Relaxed point defects in Sr3Ti2O7 (I4/mmm)

Each is one defect in a periodic cell, named by the atoms that it adds and removes. Nearby atoms may have rearranged, and its site needn't be the most stable one. Unless it was free, the lattice is the bulk crystal's, which may come from another functional.

Ti in place of one O atom (O62Sr27Ti19, charge +4), loosely relaxed in r2SCAN:
108
Lattice="11.7069 0 0 0 11.7069 0 5.8534 5.8534 10.1716" pbc="T T T"
O 7.562 0.003 0.001
Sr 5.832 1.947 -0.001
Sr 2.149 2.085 0.001
Sr 9.51 2.247 -0.001
O 3.952 3.918 -0.001
O 11.678 4.101 -0.001
Sr 2.022 5.853 0.001
Sr 5.857 5.853 0.001
Sr 9.665 5.853 0
O 7.736 7.744 -0.001
Sr 9.508 9.457 0.001
Sr 2.15 9.622 0.003
Sr 5.831 9.764 -0.001
O 11.739 1.637 1.383
O 11.739 10.075 1.379
O 9.742 11.708 1.522
O 7.782 1.969 1.947
O 1.934 3.859 1.903
O 9.776 3.875 1.942
Ti 11.719 3.955 1.949
Ti 11.72 7.75 1.947
O 1.933 7.846 1.901
O 9.774 7.833 1.941
O 7.78 9.737 1.944
Ti 7.827 11.709 1.908
O 3.924 1.956 1.961
Ti 3.924 3.904 1.989
O 5.847 3.925 2.007
Ti 7.769 3.918 2.011
O 3.862 5.851 1.961
O 7.83 5.852 1.97
Ti 3.926 7.798 1.989
O 5.845 7.776 2.006
Ti 7.768 7.79 2.009
O 3.923 9.748 1.962
Ti 3.962 11.706 2.025
O 5.838 11.705 1.958
O 11.731 5.854 2.164
O 1.967 11.707 2.287
Ti 11.809 11.709 2.316
Sr 5.828 5.852 3.727
Sr 9.699 5.856 3.744
O 11.726 3.603 3.835
Sr 13.752 5.852 3.775
O 11.725 8.105 3.834
Sr 9.682 9.731 3.761
Sr 13.78 9.655 3.795
Sr 5.87 9.759 3.778
Sr 5.868 13.653 3.779
Sr 9.682 13.684 3.76
Sr 13.782 13.76 3.795
O 3.844 3.903 3.933
O 7.832 3.921 3.936
O 3.841 7.802 3.932
O 7.832 7.789 3.935
O 7.882 11.705 3.882
O 4.053 11.708 3.99
O 11.339 11.708 4.066
O 5.475 5.856 6.106
O 9.914 5.854 6.18
O 9.694 9.757 6.239
O 13.682 9.775 6.234
O 13.681 13.638 6.234
O 9.693 13.657 6.238
O 13.736 5.851 6.291
O 5.873 9.451 6.337
O 5.871 13.961 6.336
Sr 7.928 3.801 6.375
Sr 3.825 3.874 6.412
Sr 11.724 3.908 6.392
Sr 3.825 7.835 6.411
Sr 11.723 7.804 6.392
Sr 7.928 7.906 6.373
Sr 3.842 11.708 6.427
Sr 7.903 11.707 6.394
Sr 11.673 11.709 6.445
Ti 5.957 5.851 7.853
O 7.821 5.855 7.87
O 5.877 11.707 8.003
Ti 9.812 5.855 8.144
O 11.689 5.854 8.215
O 9.776 7.811 8.209
O 13.636 7.82 8.224
O 15.628 9.727 8.231
Ti 5.862 9.815 8.222
Ti 9.776 9.762 8.183
O 11.699 9.781 8.165
Ti 13.619 9.773 8.162
O 9.714 11.706 8.213
O 13.681 11.706 8.199
Ti 5.864 13.605 8.222
O 11.697 13.632 8.165
Ti 13.62 13.647 8.161
Ti 9.778 13.655 8.184
O 15.626 13.686 8.229
O 9.775 15.603 8.208
O 13.631 15.59 8.227
Ti 13.677 5.856 8.262
O 7.785 9.711 8.268
O 7.783 13.7 8.269
O 15.592 5.85 8.657
O 5.888 7.475 8.804
O 5.891 15.93 8.798
O 9.595 5.853 10.17
Ti 17.108 5.852 10.169
O 13.591 9.812 10.17
O 17.528 13.456 10.17
O 9.805 13.64 10.17

Ti in place of one O atom (O62Sr27Ti19, charge +6), loosely relaxed in r2SCAN:
108
Lattice="11.7069 0 0 0 11.7069 0 5.8534 5.8534 10.1716" pbc="T T T"
Sr 1.962 5.855 0.01
O 7.971 11.705 0.053
O 11.512 11.709 0.095
O 9.759 4.042 1.837
O 11.801 5.856 1.844
O 9.759 7.669 1.837
Ti 7.692 11.708 1.848
O 3.888 1.934 1.926
O 5.862 3.798 1.931
O 1.976 3.871 1.903
Ti 7.802 3.938 1.896
Ti 11.768 3.943 1.888
O 3.955 5.854 1.896
O 7.708 5.855 1.851
O 1.977 7.839 1.904
Ti 7.802 7.774 1.898
Ti 11.769 7.767 1.888
O 5.861 7.911 1.932
O 3.889 9.774 1.926
O 5.898 11.707 1.936
Ti 11.799 11.71 1.883
O 8.047 1.863 2.002
O 11.595 1.914 1.999
Ti 3.941 3.895 2.017
Ti 3.942 7.809 2.019
O 8.048 9.847 2.004
O 11.594 9.8 1.999
Ti 3.895 11.706 1.977
O 1.885 11.709 2.095
Sr 9.811 2.445 3.643
Sr 9.813 9.264 3.644
Sr 5.906 5.853 3.729
Sr 9.776 5.856 3.703
Sr 13.647 5.853 3.726
Sr 13.717 9.654 3.736
Sr 13.716 13.765 3.736
Sr 5.876 9.728 3.762
O 10.993 11.71 3.825
Sr 5.88 13.687 3.761
O 3.908 3.899 3.904
O 7.813 3.953 3.877
O 11.732 3.972 3.887
O 11.736 7.74 3.886
O 3.905 7.808 3.904
O 7.812 7.759 3.878
O 3.969 11.71 3.889
O 7.991 11.708 4.048
Ti 9.57 11.709 4.964
O 9.684 10.189 5.974
O 9.685 13.225 5.974
O 5.867 5.854 6.221
O 9.745 5.852 6.211
O 13.616 5.852 6.221
O 13.678 9.79 6.217
O 13.679 13.618 6.217
O 5.809 9.768 6.254
O 5.808 13.644 6.254
Sr 3.893 3.883 6.393
Sr 7.749 3.918 6.404
Sr 11.748 3.947 6.406
Sr 3.895 7.825 6.393
Sr 7.752 7.791 6.404
Sr 11.743 7.756 6.405
Sr 3.885 11.704 6.406
Sr 11.941 11.705 6.555
Sr 7.466 11.707 6.66
Ti 13.667 5.85 8.106
Ti 5.823 5.851 8.099
Ti 9.736 5.853 8.122
O 9.74 7.842 8.061
O 11.676 9.752 8.107
O 11.675 13.657 8.106
O 9.74 15.568 8.06
O 15.595 5.851 8.15
O 5.839 7.783 8.212
O 13.637 7.79 8.188
Ti 5.805 9.714 8.201
O 7.802 9.749 8.173
Ti 13.657 9.73 8.172
O 15.588 9.719 8.244
Ti 5.805 13.697 8.202
O 7.802 13.665 8.173
Ti 13.656 13.682 8.173
O 15.588 13.692 8.244
O 5.839 15.626 8.215
O 13.637 15.618 8.191
O 7.772 5.852 8.257
O 11.699 5.851 8.27
Ti 9.741 9.783 8.304
O 5.776 11.705 8.319
O 9.744 11.705 8.268
O 13.672 11.704 8.279
Ti 9.741 13.63 8.303
Sr 7.829 7.819 10.109
Sr 11.66 7.812 10.093
Sr 15.594 7.87 10.086
O 9.776 9.71 10.121
O 13.577 9.675 10.148
Sr 15.603 11.706 10.12
O 9.777 13.704 10.121
O 13.578 13.738 10.148
Sr 15.596 15.544 10.087
Sr 7.832 15.595 10.11
Sr 11.66 15.601 10.093
O 9.708 5.854 10.162
O 5.899 9.674 10.155
Sr 11.723 11.708 10.157
O 5.899 13.742 10.156

Ti in place of one O atom (O62Sr27Ti19, charge +5, atomic moments summing to 0.9 μB), loosely relaxed in r2SCAN:
108
Lattice="11.7069 0 0 0 11.7069 0 5.8534 5.8534 10.1716" pbc="T T T"
Sr 5.825 1.961 0
Sr 2.143 2.074 0.001
Sr 9.497 2.306 -0.001
O 3.945 3.915 -0.001
O 7.734 3.976 -0.001
Sr 2.031 5.854 0.001
Sr 5.856 5.853 0.001
Sr 9.649 5.854 0
O 11.671 7.638 -0.001
O 7.733 7.731 0
O 3.946 7.791 -0.001
Sr 9.495 9.401 0.001
Sr 2.145 9.633 0.003
Sr 5.825 9.747 0
O 7.522 11.706 0.001
O 11.728 1.542 1.35
O 11.727 10.165 1.344
O 9.712 11.707 1.455
O 7.78 1.971 1.938
O 1.927 3.843 1.902
O 9.778 3.88 1.944
O 9.777 7.827 1.946
O 1.927 7.863 1.901
O 7.781 9.736 1.939
Ti 7.792 11.708 1.901
O 3.925 1.954 1.966
Ti 3.923 3.904 1.984
O 5.843 3.927 2.006
Ti 7.762 3.919 2.014
Ti 11.719 3.972 1.956
O 3.85 5.852 1.954
O 7.826 5.853 1.979
Ti 11.72 7.731 1.957
Ti 3.925 7.798 1.985
O 5.842 7.777 2.006
Ti 7.762 7.787 2.013
O 3.925 9.752 1.968
Ti 3.98 11.707 2.037
O 5.841 11.706 1.963
O 11.74 5.852 2.178
O 1.996 11.706 2.372
Ti 11.891 11.705 2.366
Sr 5.821 5.852 3.727
Sr 9.675 9.733 3.749
Sr 9.677 13.682 3.747
O 11.731 3.57 3.822
Sr 9.687 5.852 3.752
Sr 13.771 5.853 3.789
O 11.728 8.138 3.822
Sr 13.812 9.629 3.819
Sr 5.876 9.751 3.79
Sr 5.871 13.661 3.79
Sr 13.813 13.783 3.817
O 3.846 3.914 3.936
O 7.832 3.913 3.933
O 3.846 7.793 3.935
O 7.833 7.793 3.933
O 7.897 11.708 3.87
O 4.093 11.706 3.998
O 11.339 11.705 4.064
O 5.477 5.857 6.108
O 9.953 5.855 6.172
O 9.699 9.768 6.236
O 13.686 9.767 6.238
O 9.7 13.643 6.235
O 13.683 13.647 6.237
O 13.748 5.851 6.302
O 5.873 9.42 6.349
O 5.876 13.996 6.349
Sr 7.964 3.772 6.351
Sr 3.821 3.879 6.423
Sr 11.724 3.898 6.381
Sr 3.819 7.829 6.421
Sr 11.727 7.813 6.381
Sr 7.959 7.934 6.351
Sr 3.831 11.71 6.42
Sr 7.918 11.706 6.38
Sr 11.673 11.708 6.444
Ti 6.04 5.851 7.802
O 7.85 5.852 7.786
O 5.887 11.71 7.99
Ti 9.832 5.854 8.132
O 11.694 5.855 8.21
O 9.777 7.807 8.204
O 13.636 7.822 8.233
O 15.631 9.734 8.226
Ti 5.865 9.835 8.212
Ti 9.776 9.762 8.187
O 11.695 9.781 8.166
Ti 13.613 9.775 8.159
O 9.704 11.707 8.217
O 13.679 11.707 8.192
Ti 5.866 13.59 8.214
O 11.695 13.633 8.166
Ti 13.614 13.644 8.157
Ti 9.779 13.656 8.188
O 15.63 13.682 8.226
O 9.779 15.606 8.204
O 13.633 15.59 8.232
Ti 13.643 5.855 8.269
O 7.779 9.697 8.269
O 7.78 13.718 8.27
O 15.561 5.85 8.727
O 5.878 7.381 8.835
O 5.877 16.02 8.827
O 9.58 5.853 10.17
Ti 16.925 5.852 10.169
O 17.526 9.92 10.17

Ti in place of one Sr atom (O63Sr26Ti19, charge +2), loosely relaxed in r2SCAN:
108
Lattice="11.7069 0 0 0 11.7069 0 5.8534 5.8534 10.1716" pbc="T T T"
O 11.707 0.008 0.009
Sr 5.858 5.806 0.028
Sr 9.808 5.811 0.049
Sr 1.899 5.809 0.051
Sr 1.904 9.809 0.061
Sr 5.856 9.816 0.053
Sr 9.803 9.806 0.06
O 3.903 1.944 1.884
O 7.804 1.944 1.88
O 1.949 3.896 1.937
O 9.759 3.898 1.939
O 11.706 5.86 1.924
O 5.855 7.801 1.9
O 11.707 9.76 1.947
O 11.707 1.954 1.988
Ti 3.904 3.91 1.956
O 5.854 3.903 1.967
Ti 7.806 3.908 1.958
Ti 11.708 3.903 1.997
O 3.897 5.861 1.987
O 7.81 5.86 1.993
O 1.958 7.807 1.959
O 9.752 7.807 1.962
Ti 11.708 7.805 2.002
O 3.897 9.735 1.966
O 7.809 9.735 1.968
O 1.949 11.708 1.957
Ti 3.899 11.707 1.986
O 5.854 11.693 1.953
Ti 7.808 11.707 1.985
O 9.761 11.707 1.956
Ti 3.903 7.806 2.086
Ti 7.808 7.805 2.086
Ti 11.708 11.715 2.061
Sr 5.85 9.774 3.748
Sr 5.857 13.666 3.734
Sr 9.756 13.654 3.703
Sr 13.658 13.66 3.706
Sr 5.852 5.825 3.761
Sr 9.762 5.835 3.756
Sr 13.654 5.828 3.755
Sr 9.801 9.787 3.793
Sr 13.617 9.791 3.794
O 3.88 3.859 3.935
O 7.833 3.862 3.935
O 11.703 3.962 3.927
O 11.712 7.805 3.924
O 3.892 11.722 3.929
O 7.817 11.717 3.928
O 3.939 7.795 3.957
O 7.766 7.799 3.958
O 11.708 11.694 3.986
O 10.259 13.465 6.113
O 13.161 13.468 6.111
O 5.851 5.802 6.244
O 9.758 5.866 6.243
O 13.663 5.869 6.242
O 9.648 9.581 6.241
O 13.768 9.58 6.24
O 5.858 9.783 6.231
O 5.853 13.673 6.214
Sr 3.958 3.968 6.419
Sr 7.743 3.971 6.419
Sr 11.715 4.04 6.415
Sr 3.924 7.796 6.445
Sr 7.784 7.789 6.446
Sr 11.708 7.782 6.399
Sr 3.899 11.626 6.391
Sr 7.812 11.632 6.388
Ti 11.714 12.501 6.699
O 10.107 11.709 7.994
O 13.308 11.71 7.987
Ti 9.812 9.771 8.118
Ti 13.607 9.769 8.118
O 7.86 13.546 8.054
O 15.558 13.541 8.055
O 9.733 15.542 8.117
O 13.688 15.541 8.122
O 7.794 5.812 8.232
O 11.708 5.843 8.241
O 15.621 5.815 8.232
Ti 5.852 5.86 8.243
Ti 9.741 5.897 8.206
Ti 13.67 5.895 8.205
O 5.855 7.815 8.213
O 11.71 9.527 8.219
Ti 5.854 9.771 8.197
O 7.83 9.85 8.241
O 15.59 9.851 8.243
O 5.861 11.71 8.204
Ti 5.855 13.634 8.153
O 11.709 13.709 8.205
O 5.855 15.571 8.232
O 9.693 7.772 8.291
O 13.727 7.772 8.292
Ti 9.695 13.694 8.335
Ti 13.723 13.694 8.341
O 9.713 13.598 10.129
O 13.706 13.595 10.132
O 5.855 13.653 10.123
Sr 7.803 7.836 10.165
Sr 11.706 7.815 10.167
Sr 15.612 7.836 10.17
O 5.853 9.749 10.169
O 9.772 9.853 10.157
O 13.646 9.854 10.154
O 9.756 17.45 10.165
O 13.663 17.453 10.163
